Relaxed structures: amorphous SiO2/HfO2 with an oxide layer of 75% Zr and 25% Li

Each slab has the added oxide between SiO2 below and HfO2 above. Learned potentials melted, quenched and relaxed it. DFT then relaxed only its middle, for up to 12 steps.

A slab (Hf24Li2O109Si24Zr6), relaxed in r2SCAN:
165
Lattice="10.5 0 0 0 10.5 0 0 0 29" pbc="T T F"
O 2.104 0.169 5.414
O 1.002 2.716 5.351
O 2.278 7.878 5.373
O 9.487 4.816 5.469
O 1.642 5.239 5.48
O 3.65 2.209 5.617
O 10.461 9.365 5.676
Si 0.465 4.179 5.894
Si 2.14 1.703 5.966
Si 1.547 9.244 5.955
O 7.857 9.764 6.022
O 6.905 5.936 6.117
O 4.192 6.049 6.059
Si 2.596 6.413 6.078
O 9.032 7.354 6.059
O 5.622 3.816 6.215
Si 8.516 5.862 6.33
O 6.033 1.217 6.388
Si 9.152 8.893 6.487
Si 4.952 2.414 6.564
Si 5.515 5.344 6.731
Si 6.982 0.121 7.09
O 0.287 3.91 7.484
O 2.01 1.713 7.602
O 2.138 6.531 7.633
O 1.738 9.137 7.559
O 8.753 5.523 7.894
O 6.092 9.52 7.92
O 8.085 0.843 8.074
O 4.447 2.524 8.115
O 9.304 9.105 8.123
O 5.449 5.414 8.367
O 3.814 0.083 8.482
Si 2.284 7.912 8.455
Si 3.244 1.565 8.644
Si 9.769 4.477 8.584
O 3.886 8.082 8.704
Si 4.805 9.402 8.891
Li 7.476 2.407 9.081
Si 8.982 10.323 9.123
O 8.909 3.448 9.483
O 0.224 5.276 9.598
O 1.466 7.925 9.808
O 10.3 0.289 9.971
Si 5.464 5.154 9.991
O 2.82 2.061 10.091
O 7.892 10.052 10.284
O 6.923 4.578 10.4
O 5.225 9.635 10.414
O 4.369 4.072 10.525
O 5.112 6.58 10.66
O 7.685 2.072 11.048
Si 3.126 3.258 11.169
Si 8.098 3.721 11.213
Si 0.471 5.016 11.164
O 1.855 4.225 11.35
Si 1.42 7.743 11.412
Si 0.17 0.051 11.586
Si 7.799 0.545 11.581
O 9.68 4.178 11.751
O 0.51 6.492 11.787
O 2.927 7.528 11.927
O 0.632 9.05 11.943
Si 5.189 9.763 12.026
O 1.361 0.977 12.096
Si 4.453 6.988 12.105
O 9.224 0.327 12.369
O 6.523 0.113 12.458
O 3.827 10.469 12.471
O 3.377 2.508 12.586
O 5.269 8.291 12.659
O 7.587 3.958 12.803
Si 2.737 1.054 13.006
O 4.647 5.736 13.061
O 7.752 6.696 13.897
O 0.434 5.296 14.042
O 10.345 2.289 14.095
Zr 9.463 4.041 14.095
Zr 6.315 5.276 14.13
Li 9.086 0.531 14.383
O 2.44 0.729 14.558
O 1.926 7.578 15.206
O 5.432 3.755 15.309
O 2.346 3.694 15.38
O 7.91 4.487 15.373
O 5.832 6.685 15.587
Zr 7.818 7.606 15.644
O 8.446 9.481 15.627
Zr 1.459 5.582 15.695
Hf 1.011 2.042 15.761
O 8.267 1.598 15.862
O 0.419 0.023 16.049
Hf 2.06 9.251 16.088
O 10.413 3.863 16.183
Hf 7.056 3.026 16.438
O 9.511 6.826 16.429
Zr 3.878 3.543 16.727
O 3.4 5.61 16.704
Hf 9.055 0.187 17.137
O 2.521 1.844 17.132
O 5.433 2.18 17.327
Zr 4.949 6.84 17.436
O 6.56 8.195 17.474
O 3.545 8.908 17.455
O 1.131 8.448 17.702
O 10.442 1.805 17.81
O 5.859 5.08 17.784
O 0.974 5.446 17.834
O 8.06 3.451 18.141
Hf 10.045 3.809 18.145
O 7.451 0.428 18.332
Hf 10.118 7.177 18.267
O 9.103 8.905 18.562
O 3.319 3.674 18.784
O 9.065 5.586 19.005
Hf 2.108 1.705 19.137
Hf 5.753 1.478 19.169
O 3.577 6.852 19.198
Hf 2.426 8.655 19.244
Hf 7.184 8.857 19.231
O 3.866 0.964 19.254
Hf 7.129 5.011 19.336
Hf 2.357 5.276 19.375
O 0.885 3.491 19.741
O 6.417 6.929 19.745
O 1.353 10.373 19.699
O 6.104 3.352 19.903
O 1.039 7.043 19.851
O 5.854 10.101 19.952
O 2.21 1.639 21.48
O 7.457 1.635 21.468
O 2.213 5.137 21.487
O 7.46 5.142 21.471
O 2.21 8.632 21.48
O 7.458 8.634 21.475
O 4.93 1.628 21.668
O 10.185 1.638 21.67
O 4.935 5.131 21.677
O 10.187 5.135 21.674
O 4.934 8.629 21.674
O 10.185 8.636 21.668
Hf 0.803 3.386 21.968
Hf 6.046 3.38 21.952
Hf 0.804 6.885 21.965
Hf 6.052 6.881 21.962
Hf 0.801 10.385 21.96
Hf 6.048 10.381 21.957
Hf 3.466 1.627 23.065
Hf 8.713 1.635 23.054
Hf 3.469 5.128 23.07
Hf 8.713 5.135 23.057
Hf 3.466 8.627 23.065
Hf 8.716 8.635 23.057
O 2.174 3.38 23.443
O 7.421 3.387 23.419
O 2.174 6.887 23.442
O 7.423 6.886 23.436
O 2.174 10.384 23.431
O 7.422 10.391 23.426
O 4.617 3.375 23.487
O 9.861 3.384 23.489
O 4.617 6.877 23.492
O 9.863 6.887 23.483
O 4.617 10.377 23.49
O 9.863 10.385 23.483

A slab (Hf24Li2O109Si24Zr6), relaxed in r2SCAN:
165
Lattice="10.5 0 0 0 10.5 0 0 0 29" pbc="T T F"
O 3.56 4.599 5.323
O 1.228 3.155 5.525
O 5.62 2.829 5.649
O 6.222 5.467 5.577
O 1.014 5.761 5.676
O 0.452 0.403 5.92
O 6.392 0.08 6.034
Si 5.069 4.354 5.969
Si 2.032 4.522 5.974
O 8.871 6.285 5.99
O 6.923 8.059 6.098
O 0.21 8.219 6.18
Si 7.275 6.494 6.332
Si 0.953 1.858 6.487
Si 10.4 6.647 6.477
Si 6.131 1.59 6.601
Si 7.186 9.444 6.913
Si 10.399 9.663 6.853
O 8.786 9.761 7.023
O 2.431 1.623 7.096
O 7.603 1.926 7.16
O 10.278 2.245 7.541
O 4.848 4.446 7.576
O 2.263 4.556 7.586
O 5.017 1.381 7.754
O 8.531 4.134 7.916
O 7.056 6.276 7.923
Si 8.781 2.547 8.048
O 0.083 6.417 8.087
Si 3.51 1.493 8.288
O 0.661 9.747 8.298
O 6.623 9.384 8.448
Si 3.548 4.322 8.545
Si 7.683 5.137 8.854
O 3.064 0.186 9.097
O 3.448 2.837 9.193
O 8.799 8.13 9.25
Li 6.917 0.861 9.504
O 8.745 1.895 9.518
Si 9.82 6.852 9.474
Si 1.523 10.404 9.521
O 6.675 4.311 9.819
O 3.69 5.384 9.764
Si 7.425 8.794 9.761
O 0.826 1.312 9.876
O 8.762 5.701 9.895
O 6.053 1.788 10.623
Si 10.016 1.896 10.585
O 6.371 7.928 10.594
O 0.22 7.056 10.746
O 7.75 10.088 10.67
O 1.564 9.572 10.883
Si 6.237 3.259 11.042
O 10.264 3.4 11.044
Si 4.048 5.206 11.351
O 3.911 8.636 11.462
O 4.843 3.859 11.613
O 9.557 1.006 11.85
Si 5.304 7.919 11.816
O 5.078 6.321 11.984
Si 2.474 9.053 12.114
Si 8.428 10.366 12.145
O 2.714 5.3 12.198
O 7.363 3.408 12.324
Zr 9.357 4.191 12.613
O 9.103 8.98 12.569
Zr 10.118 7.293 12.68
O 8.56 6.006 12.786
O 1.617 7.811 12.752
O 5.936 8.407 13.22
O 7.418 0.454 13.251
Li 6.734 6.024 13.267
O 0.486 5.181 13.351
O 2.611 9.834 13.512
Si 2.095 5.158 13.697
O 5.248 2.665 14.024
Zr 7.135 2.206 14.148
O 2.634 3.702 14.248
O 9.181 3.093 14.275
O 2.399 6.357 14.713
O 10.341 7.621 14.781
Zr 1.922 8.344 14.819
Si 4.078 3.353 14.935
O 6.977 6.6 15.171
Hf 6.058 8.479 15.194
O 4.609 4.775 15.508
O 3.969 8.434 15.541
O 7.209 3.735 15.85
O 8.139 1.358 15.936
O 7.937 8.855 16.032
O 3.981 2.268 16.126
Hf 8.92 7.044 16.068
Hf 9.157 3.174 16.314
O 1.331 9.645 16.273
O 5.786 10.225 16.261
O 9.748 5.122 16.645
Hf 6.155 5.178 16.629
Si 3.929 8.223 17.163
O 5.405 7.475 17.298
Zr 7.622 10.468 17.281
O 10.379 2.016 17.413
Zr 4.426 0.953 17.48
O 2.709 7.254 17.528
O 7.62 6.275 17.66
O 9.821 7.45 17.85
Hf 0.997 0.14 17.886
O 2.487 1.509 18.017
O 6.316 1.498 17.988
O 3.826 9.574 18.023
O 9.446 10.439 18.446
O 8.415 3.664 18.476
O 5.805 4.555 18.518
Hf 9.576 5.462 18.716
O 2.875 4.721 18.922
O 7.425 8.941 18.921
Hf 6.472 7.245 19.151
O 0.369 3.94 19.334
Hf 2.612 6.575 19.342
O 1.004 9.212 19.282
Hf 9.666 2.266 19.376
Hf 6.3 2.88 19.422
Hf 2.383 2.916 19.453
Hf 9.683 8.582 19.479
O 4.4 2.073 19.644
O 0.63 6.566 19.892
O 4.531 6.852 19.909
O 0.923 1.442 19.972
O 7.868 1.614 20.016
O 8.21 6.535 19.985
O 2.66 2.724 21.569
O 6.163 2.728 21.566
O 9.654 2.731 21.57
O 2.676 7.974 21.562
O 6.17 7.977 21.562
O 9.662 7.978 21.569
O 2.665 0.198 21.758
O 6.169 0.202 21.757
O 9.667 0.201 21.76
O 2.669 5.446 21.762
O 6.169 5.449 21.764
O 9.669 5.452 21.772
Hf 4.417 1.316 22.047
Hf 7.917 1.32 22.049
Hf 4.42 6.565 22.048
Hf 0.916 1.314 22.051
Hf 0.921 6.562 22.052
Hf 7.917 6.568 22.054
Hf 2.671 9.227 23.147
Hf 6.17 9.23 23.146
Hf 2.666 3.978 23.154
Hf 6.165 3.978 23.154
Hf 9.664 3.979 23.159
Hf 9.668 9.231 23.152
O 0.91 2.682 23.525
O 4.416 2.684 23.521
O 7.91 2.686 23.527
O 0.926 7.933 23.518
O 4.424 7.935 23.52
O 7.914 7.937 23.526
O 0.92 5.124 23.584
O 4.415 5.128 23.58
O 7.915 5.129 23.584
O 0.918 10.373 23.577
O 4.418 10.377 23.572
O 7.92 10.38 23.574

A slab (Hf24Li2O109Si24Zr6), relaxed in r2SCAN:
165
Lattice="10.5 0 0 0 10.5 0 0 0 29" pbc="T T F"
O 8.038 7.598 5.42
O 9.515 9.741 5.442
O 1.297 8.131 5.505
O 1.614 5.299 5.623
O 1.598 0.231 5.67
O 8.597 4.931 5.805
O 2.584 2.646 5.919
O 6.602 9.758 5.899
Si 8.099 9.102 6.05
Si 0.568 9.525 6.003
Si 1.216 6.733 6.346
O 4.185 0.449 6.38
O 0.085 3.268 6.417
Si 1.607 3.85 6.427
Si 8.619 6.443 6.384
Si 2.69 1.112 6.502
O 10.165 6.702 6.785
Si 9.147 3.828 6.881
O 7.977 2.748 7.047
Si 5.559 10.349 7.038
O 0.426 9.484 7.629
O 2.138 6.81 7.681
O 8.351 9.051 7.661
O 6.371 1.012 7.786
O 7.773 6.522 7.756
O 2.039 4.202 7.946
O 2.243 1.185 8.072
O 9.152 0.88 8.247
Si 7.746 1.691 8.242
O 5.19 9.317 8.27
O 9.245 4.48 8.389
Si 9.56 9.828 8.417
Si 2.451 5.575 8.694
Si 8.066 5.465 8.937
O 4.051 5.562 8.939
O 6.657 4.666 9.016
Si 2.127 0.673 9.622
O 7.443 2.138 9.771
Si 5.233 4.773 9.795
Si 4.729 9.665 9.778
O 3.155 9.953 9.821
O 1.367 5.751 9.925
O 9.141 9.248 9.858
O 0.718 0.006 10.09
O 5.023 3.215 10.235
O 9.018 6.044 10.262
O 5.449 0.494 10.385
O 2.388 1.89 10.645
O 4.993 8.308 10.578
Si 6.048 1.985 10.65
Si 0.114 6.338 10.822
Si 10.311 9.432 10.948
O 0.435 7.936 11.024
O 5.506 5.729 11.084
Si 4.881 7.146 11.673
O 6.613 2.039 12.156
O 9.639 10.105 12.223
Si 2.269 2.193 12.252
O 3.41 6.888 12.258
O 0.342 5.851 12.386
O 1.343 3.463 12.532
Zr 8.359 1.072 12.73
Li 7.217 5.746 12.672
O 3.763 2.505 12.815
O 5.934 7.547 12.824
O 1.631 0.872 12.977
O 9.446 2.523 13.223
Zr 1.934 6.896 13.644
O 1.411 8.779 13.632
Hf 10.432 4.192 13.744
O 8.566 4.995 13.877
O 5.893 5.194 14.016
Zr 4.681 3.542 14.211
Si 1.66 10.3 14.182
O 7.757 0.378 14.438
O 3.037 5.06 14.472
O 3.223 10.339 14.719
Zr 5.552 7.277 14.758
O 7.423 7.98 15.016
O 0.716 6.038 15.092
O 3.507 7.749 15.082
O 6.327 2.88 15.307
O 0.697 0.029 15.456
O 1.023 3.437 15.475
Zr 7.477 4.67 15.503
O 3.639 3.13 15.849
Si 2.455 4.229 15.778
Si 3.627 9.24 15.821
O 8.853 3.073 15.921
Hf 7.617 1.46 15.999
O 5.227 9.228 16.154
O 5.953 6.029 16.283
Si 8.307 7.715 16.3
O 8.778 6.157 16.369
O 9.721 8.401 16.606
Hf 0.288 6.248 17.111
O 9.245 0.858 17.176
Hf 10.471 2.535 17.158
O 2.269 5.013 17.213
O 2.777 9.451 17.17
Hf 0.588 9.809 17.384
O 6.729 0.819 17.719
O 7.401 8.018 17.689
O 1.361 1.198 17.804
O 10.312 4.422 17.844
O 7.331 4.474 17.814
O 1.237 7.826 17.915
Hf 5.754 9.545 18.196
Hf 6.027 6.122 18.283
O 4.746 7.709 18.509
O 3.954 2.594 18.646
Li 5.723 3.151 18.674
O 9.663 6.399 19.017
O 9.582 2.537 19.072
O 4.796 4.931 19.065
O 9.673 9.787 19.082
Hf 8.285 1.006 19.219
Hf 2.932 4.384 19.211
Hf 2.842 8.143 19.177
O 4.294 10.18 19.235
Hf 2.828 1.145 19.254
Hf 8.696 4.42 19.253
Zr 8.726 8.071 19.414
O 1.778 9.761 19.737
O 7.204 2.711 19.805
O 2.184 6.267 19.753
O 7.27 6.311 19.824
O 7.122 9.676 19.75
O 1.761 2.848 19.85
O 3.085 1.018 21.41
O 8.336 1.018 21.414
O 3.083 4.518 21.412
O 8.335 4.518 21.416
O 3.086 8.018 21.409
O 8.337 8.017 21.415
O 0.557 1.018 21.603
O 5.807 1.018 21.607
O 0.555 4.519 21.607
O 5.805 4.516 21.606
O 0.556 8.018 21.606
O 5.809 8.017 21.606
Hf 1.671 2.769 21.893
Hf 6.923 2.768 21.899
Hf 1.671 6.269 21.893
Hf 6.922 6.266 21.897
Hf 1.672 9.768 21.891
Hf 6.923 9.767 21.896
Hf 4.335 1.016 22.996
Hf 9.588 1.016 22.997
Hf 4.334 4.515 22.997
Hf 9.585 4.517 23
Hf 4.336 8.017 22.993
Hf 9.586 8.018 22.999
O 0.233 2.766 23.42
O 3.04 2.769 23.368
O 5.482 2.767 23.423
O 8.292 2.77 23.374
O 0.233 6.268 23.421
O 3.039 6.272 23.367
O 5.48 6.266 23.419
O 8.29 6.269 23.373
O 0.234 9.768 23.419
O 3.041 9.771 23.366
O 5.482 9.766 23.419
O 8.291 9.77 23.372

A slab (Hf24Li2O109Si24Zr6), relaxed in r2SCAN:
165
Lattice="10.5 0 0 0 10.5 0 0 0 29" pbc="T T F"
O 3.55 8.438 5.307
O 6.117 7.909 5.369
O 8.722 7.001 5.54
O 0.806 8.001 5.502
O 2.307 5.9 5.749
Si 2.321 7.546 5.929
O 5.354 0.035 5.966
O 6.654 5.325 6.01
Si 4.986 8.916 5.994
Si 7.18 6.887 6.1
O 6.625 2.439 6.371
Si 10.06 7.42 6.406
O 7.717 10.283 6.835
Si 6.469 0.862 6.891
O 0.992 3.598 6.942
Si 6.401 3.985 6.952
Si 1.484 5.181 6.997
O 0.138 6.085 7.167
O 4.889 4.062 7.522
O 2.421 7.739 7.544
O 9.618 8.591 7.458
O 7.299 7.582 7.585
O 4.834 8.659 7.6
Si 8.091 9.01 7.822
O 7.447 4.266 8.152
O 2.571 5.163 8.223
Si 1.266 2.675 8.277
O 0.709 1.144 8.39
Si 3.432 8.661 8.395
O 2.777 10.134 8.387
O 6.251 1.048 8.516
O 2.889 2.609 8.468
Si 3.678 4.028 8.588
Si 1.519 0.077 9.332
O 7.933 9.657 9.336
O 0.649 3.368 9.632
Si 6.324 4.659 9.559
O 5.931 6.25 9.737
Si 6.997 0.451 9.828
O 4.783 4.012 9.816
O 3.773 7.974 9.816
O 0.616 9.455 9.957
O 2.383 0.945 10.394
O 7.859 1.583 10.624
Li 0.924 7.785 10.602
Si 4.79 7.01 10.652
O 7.175 4.148 10.809
Li 9.393 9.118 10.902
O 5.944 10.34 10.889
Si 0.58 3.426 11.253
O 3.838 5.931 11.37
Si 7.981 2.957 11.521
O 9.509 3.432 11.647
O 1.443 4.74 11.629
O 9.894 7.57 11.727
O 5.522 7.914 11.78
Si 2.49 1.228 11.943
Si 6.184 9.334 12.144
O 1.201 2.234 12.196
Si 2.547 5.718 12.31
O 3.921 1.781 12.396
O 1.792 7.141 12.418
O 7.765 9.208 12.534
O 2.266 10.31 12.686
O 7.273 2.736 13.007
Si 0.252 7.377 13.017
O 5.67 10.008 13.553
O 3.009 5.24 13.749
O 0.53 8.754 13.919
Zr 5.128 1.662 13.977
O 10.338 6.253 14.11
Si 1.921 9.605 14.066
O 9.398 2.93 14.439
O 4.934 3.55 14.431
Zr 7.735 9.555 14.537
Si 7.814 2.834 14.623
O 2.429 2.856 14.685
O 3.132 8.726 14.658
O 9.258 0.212 14.833
Si 3.465 4.103 14.8
O 7.039 1.466 15.146
O 1.436 0.209 15.168
Zr 0.594 2.399 15.24
O 4.35 0.783 15.538
O 7.395 4.092 15.582
O 8.899 8.228 15.625
O 6.341 8.503 15.795
Zr 4.494 9.415 15.91
Zr 10.199 6.233 16.073
O 0.641 4.367 16.237
Zr 10.329 9.7 16.154
O 3.445 4.721 16.263
O 0.868 7.815 16.473
O 0.212 1.493 16.949
Hf 6.934 4.35 17.508
O 8.609 6.302 17.549
O 5.807 2.668 17.627
O 6.048 6.256 17.63
Hf 7.073 7.992 17.722
O 3.417 9.325 17.668
O 5.958 9.907 17.745
O 8.645 9.925 17.69
Hf 2.18 4.579 17.784
O 3.091 2.652 17.884
O 8.301 2.818 17.884
O 3.215 6.431 18.027
Hf 7.053 1.093 18.119
O 0.891 9.845 18.086
O 0.694 6.017 18.274
Hf 1.859 7.934 18.332
Hf 1.631 1.338 18.431
O 0.837 3.28 18.828
Hf 4.517 2.791 19.321
Hf 4.677 6.224 19.347
Hf 9.564 2.747 19.435
O 5.75 4.464 19.373
Hf 9.576 6.407 19.405
O 5.708 8.028 19.36
Hf 4.549 9.745 19.369
Hf 9.769 9.795 19.43
O 5.66 1.062 19.602
O 0.344 8.044 19.715
O 8.322 8.044 19.657
O 3.124 0.905 19.822
O 8.286 0.994 19.8
O 3.209 4.524 19.775
O 8.683 4.593 19.843
O 0.262 1.044 19.853
O 3.166 8.148 19.933
O 4.296 2.792 21.512
O 9.545 2.79 21.51
O 4.297 6.281 21.51
O 9.545 6.287 21.51
O 4.299 9.782 21.506
O 9.552 9.784 21.51
O 1.766 2.785 21.701
O 7.017 2.787 21.704
O 1.767 6.284 21.701
O 7.018 6.284 21.707
O 1.772 9.785 21.709
O 7.022 9.783 21.699
Hf 2.883 1.036 21.991
Hf 8.135 1.036 21.986
Hf 2.886 4.536 21.993
Hf 8.135 4.535 21.993
Hf 2.886 8.034 21.988
Hf 8.138 8.034 21.992
Hf 0.297 2.785 23.095
Hf 5.548 2.785 23.097
Hf 0.3 6.284 23.096
Hf 5.549 6.283 23.098
Hf 0.299 9.784 23.097
Hf 5.551 9.782 23.09
O 1.442 1.036 23.52
O 4.252 1.037 23.462
O 6.693 1.032 23.512
O 9.499 1.038 23.463
O 1.446 4.532 23.518
O 4.253 4.542 23.471
O 6.697 4.531 23.522
O 9.504 4.542 23.468
O 1.448 8.032 23.518
O 4.255 8.035 23.461
O 6.698 8.036 23.519
O 9.506 8.037 23.467

A slab (Hf24Li2O109Si24Zr6), relaxed in r2SCAN:
165
Lattice="10.5 0 0 0 10.5 0 0 0 29" pbc="T T F"
O 10.174 3.996 5.295
O 0.719 6.55 5.363
O 10.313 9.225 5.456
O 7.575 3.194 5.597
O 9.475 1.37 5.687
O 2.319 4.42 5.674
O 6.128 1.006 5.773
O 4.923 3.544 5.948
Si 0.816 5 5.928
Si 9.132 2.937 6.004
Si 0.765 8.012 6.067
O 2.261 8.677 6.127
O 4.152 6.164 6.216
Si 10.264 0.127 6.34
Si 6.217 2.586 6.274
Si 3.755 4.588 6.447
O 5.412 8.695 6.35
O 3.888 0.28 6.527
O 1.303 0.606 6.556
Si 5.433 10.312 6.668
Si 2.505 10.096 6.929
Si 4.936 7.294 7.093
O 0.504 5.069 7.526
O 6.242 6.45 7.54
O 9.269 3.171 7.608
O 0.287 7.834 7.611
O 9.679 10.195 7.803
O 6.409 2.52 7.9
O 3.454 4.271 8.01
O 8.171 8.088 7.961
O 6.099 10.469 8.15
Si 9.75 4.507 8.393
O 4.032 7.667 8.397
Si 9.619 8.668 8.361
O 8.523 5.543 8.519
Si 7.463 6.754 8.533
O 2.544 9.824 8.521
Li 9.341 1.448 8.913
Si 6.594 1.3 8.961
Si 3.803 3.26 9.391
Si 3.358 8.712 9.429
O 2.342 2.486 9.522
O 4.974 2.104 9.622
O 10.437 3.786 9.708
O 7.816 1.242 9.898
O 9.789 9.011 9.917
O 7.02 6.785 10.113
O 0.243 1.104 10.228
O 2.377 7.772 10.276
Si 0.992 2.585 10.365
O 4.417 9.443 10.384
O 3.803 4.387 10.579
Si 10.314 10.176 10.973
O 8.487 4.818 11.173
O 0.26 6.698 11.259
Si 7.24 5.807 11.432
Si 1.401 7.808 11.559
Li 7.457 0.916 11.706
O 1.004 9.391 11.709
O 1.003 3.187 11.837
O 6.001 4.87 11.775
Zr 10.328 4.859 11.872
Si 4.899 9.574 11.95
O 6.504 9.727 12.024
O 9.157 10.467 12.025
Si 4.457 4.478 12.08
O 4.133 0.363 12.551
O 4.246 3.042 12.743
O 4.546 8.172 12.684
O 7.619 6.732 12.751
O 2.053 7.395 12.95
O 3.893 5.641 13.055
Zr 8.157 9.093 13.153
Si 3.56 7.177 13.515
Si 4.369 1.636 13.575
O 9.736 5.22 13.667
O 5.917 1.567 14.038
Si 8.65 6.344 14.101
O 9.285 7.799 14.212
O 7.926 10.198 14.581
O 3.294 1.564 14.763
O 3.577 7.564 15.061
O 7.8 5.772 15.323
O 8.626 2.677 15.512
Zr 7.177 1.309 15.57
Zr 2.466 1.234 16.574
Zr 8.011 4.192 16.555
O 1.222 9.913 16.556
O 6.338 2.943 16.656
Zr 2.613 8.346 16.689
O 0.904 2.372 16.819
O 1.303 6.928 16.889
O 6.761 0.124 17.068
O 3.803 10.127 17.159
O 3.491 2.368 17.926
O 9.335 4.368 18.119
O 6.836 4.91 18.206
O 4.092 7.81 18.216
O 9.516 8.178 18.333
Hf 5.511 9.834 18.307
Hf 0.088 9.989 18.33
O 9.379 1.181 18.356
Hf 5.399 3.126 18.449
O 4.271 4.87 18.447
O 6.677 8.076 18.371
O 1.297 4.701 18.575
Hf 0.436 2.842 18.681
Hf 0.508 6.598 18.686
Hf 5.622 6.423 18.825
O 1.552 0.784 18.902
O 1.526 8.571 18.879
O 5.275 1.175 19.071
O 7.11 2.903 19.722
Hf 3.301 1.36 19.842
Hf 2.858 4.64 19.922
Hf 8.244 4.663 19.891
Hf 8.174 8.196 19.857
O 7.088 9.973 19.93
Hf 8.176 1.168 19.971
Hf 3.085 8.074 20.005
O 1.874 2.887 20.18
O 7.084 6.395 20.246
O 1.865 6.455 20.203
O 9.598 6.349 20.268
O 4.035 9.873 20.279
O 9.648 9.934 20.335
O 9.577 2.966 20.387
O 4.374 3.114 20.407
O 4.404 6.506 20.449
O 3.201 1.21 22.035
O 8.451 1.213 22.04
O 3.192 4.696 22.038
O 8.442 4.697 22.04
O 3.199 8.2 22.037
O 8.451 8.2 22.038
O 0.475 1.202 22.23
O 5.726 1.206 22.232
O 0.469 4.699 22.234
O 5.718 4.705 22.239
O 0.475 8.197 22.226
O 5.721 8.201 22.233
Hf 9.852 2.949 22.526
Hf 4.605 2.953 22.525
Hf 9.857 6.448 22.522
Hf 4.605 6.452 22.525
Hf 9.862 9.949 22.52
Hf 4.611 9.955 22.521
Hf 1.942 1.202 23.618
Hf 7.193 1.205 23.622
Hf 1.937 4.697 23.622
Hf 7.189 4.702 23.625
Hf 1.941 8.197 23.617
Hf 7.191 8.202 23.619
O 3.229 2.951 23.996
O 8.479 2.953 24.001
O 3.229 6.45 23.993
O 8.481 6.45 23.991
O 0.79 6.45 24.05
O 0.794 9.947 24.045
O 3.233 9.954 23.986
O 6.045 9.953 24.048
O 8.484 9.954 23.986
O 0.787 2.949 24.052
O 6.038 2.953 24.054
O 6.04 6.457 24.055
